Relaxed structures from a DFT study of Mg on Ti's site next to N on O's site in TiO2 (I41/amd)

They can include metastable forms and reference structures, such as a clean host or a free molecule. Learned potentials proposed many of the starting structures, and made any amorphous part.

A periodic cell (MgNO107Ti53, charge -3), relaxed in r2SCAN:
162
Lattice="-3.7774 7.5549 9.5809 -7.5549 3.7774 -9.5809 -13.221 -1.8887 4.7904" pbc="T T T"
Ti -9.454 3.759 -7.193
O -11.337 3.783 -6.794
O -7.551 3.778 -6.778
O -13.227 3.749 -5.204
O -9.438 3.749 -5.204
Ti -15.111 3.781 -4.788
Ti -11.332 3.777 -4.776
Ti -7.56 3.781 -4.795
O -11.325 1.848 -4.408
O -18.856 1.896 -4.371
O -15.097 1.891 -4.379
O -7.549 1.883 -4.385
O -3.78 1.897 -4.38
O -11.334 5.608 -4.438
O -7.565 5.662 -4.378
O -11.332 3.713 -2.837
O -18.896 3.782 -2.802
O -15.134 3.776 -2.805
O -7.541 3.77 -2.809
N -11.332 7.504 -2.816
Ti -18.885 1.874 -2.4
Ti -15.106 1.89 -2.395
Ti -11.331 1.903 -2.413
Ti -7.552 1.883 -2.4
Ti -3.773 1.888 -2.391
Ti -15.107 5.67 -2.382
Ti -7.563 5.666 -2.387
Ti -11.335 5.756 -2.431
O -17.002 1.899 -1.98
O -13.227 1.877 -1.997
O -9.436 1.876 -1.99
O -5.668 1.891 -1.984
O -13.247 5.617 -1.971
O -9.421 5.613 -1.971
O -17.008 5.665 -1.976
O -18.888 1.894 -0.404
O -15.117 1.916 -0.412
O -11.325 1.92 -0.418
O -7.556 1.886 -0.413
O -3.782 1.89 -0.406
O -18.896 5.66 -0.401
O -15.125 5.682 -0.397
O -11.331 5.672 -0.383
O -7.546 5.68 -0.4
O -11.332 9.468 -0.279
Ti -17.002 1.897 0.001
Ti -13.22 1.88 -0.001
Ti -9.451 1.895 -0.003
Ti -5.671 1.897 0.007
Ti -20.799 5.675 0.002
Ti -17.006 5.673 0.001
Ti -13.209 5.663 -0.007
Ti -9.467 5.667 -0.009
Ti -5.676 5.664 0.009
Ti -13.179 9.444 -0.026
Ti -9.494 9.445 -0.029
O -9.446 0.009 0.409
O -5.681 0.002 0.412
O -1.92 0.004 0.415
O -13.22 0.061 0.381
O -17.005 3.781 0.416
O -13.23 3.8 0.412
O -9.422 3.779 0.412
O -5.678 3.776 0.401
O -17.03 7.551 0.418
O -13.235 7.558 0.411
O -9.426 7.554 0.413
O -17.004 1.893 1.989
O -13.218 1.92 1.98
O -9.444 1.895 1.983
O -5.686 1.887 1.985
O -1.866 1.886 1.984
O -20.78 5.662 1.991
O -17.001 5.664 1.995
O -13.213 5.674 1.993
O -9.452 5.665 1.99
O -5.674 5.666 1.991
O -17.007 9.444 1.997
O -13.231 9.445 2.011
O -9.427 9.446 2.013
Ti -13.221 -0.021 2.363
Ti -9.444 0.004 2.393
Ti -5.661 -0.003 2.397
Ti -16.997 3.78 2.408
Ti -13.215 3.777 2.39
Ti -9.419 3.787 2.401
Ti -5.615 3.777 2.416
Ti -20.817 7.559 2.422
Ti -17.015 7.554 2.408
Ti -13.226 7.558 2.385
Ti -9.432 7.564 2.387
O -3.779 3.757 2.706
O -15.116 0.023 2.806
O -11.326 0.026 2.808
O -7.559 0.015 2.807
O -18.884 3.777 2.811
O -15.109 3.786 2.806
O -11.327 3.784 2.81
O -7.561 3.785 2.812
O -15.108 7.549 2.796
O -7.558 7.541 2.805
O -18.876 7.559 2.816
O -11.327 7.563 2.802
O -22.603 7.601 2.855
O -13.219 -0.022 4.382
O -9.442 0 4.383
O -16.995 3.763 4.386
O -13.216 3.774 4.386
O -9.44 3.771 4.389
O -5.67 3.762 4.371
O -20.744 7.543 4.413
O -16.988 7.538 4.384
O -13.211 7.534 4.378
O -9.441 7.551 4.383
Ti -15.1 0.003 4.796
Ti -11.341 0.001 4.79
Ti -15.104 3.772 4.799
Ti -11.328 3.777 4.787
Ti -7.537 3.785 4.793
Ti -15.111 7.548 4.783
Ti -11.334 7.55 4.779
Ti -18.905 7.552 4.791
Ti -7.552 7.553 4.789
Ti -3.777 3.793 4.943
O -3.778 5.714 5.037
O -15.095 1.882 5.189
O -11.334 1.887 5.2
O -7.545 1.888 5.205
O -15.103 5.649 5.192
O -18.864 5.663 5.203
O -11.323 5.663 5.197
O -7.537 5.669 5.205
O -15.109 3.772 6.776
O -11.33 3.776 6.776
O -7.561 3.776 6.783
O -15.096 7.539 6.766
O -18.912 7.56 6.783
O -11.333 7.552 6.772
O -7.578 7.566 6.776
Ti -15.152 1.882 7.201
Ti -11.351 1.883 7.196
Ti -18.866 5.671 7.191
Ti -15.113 5.674 7.185
Ti -11.323 5.661 7.193
Ti -7.518 5.669 7.216
Mg -3.78 5.72 7.187
O -13.217 1.9 7.6
O -17.001 5.689 7.557
O -13.219 5.654 7.589
O -9.462 5.669 7.608
O -5.734 5.711 7.645
O -15.108 1.87 9.16
O -18.898 5.709 9.162
O -15.101 5.708 9.157
O -11.35 5.669 9.174
O -7.593 5.652 9.207
Ti -16.996 5.608 9.596
Ti -13.226 5.664 9.578
Ti -9.437 5.667 9.582
O -13.243 3.78 9.995
O -16.997 5.754 11.518
O -13.203 5.678 11.565
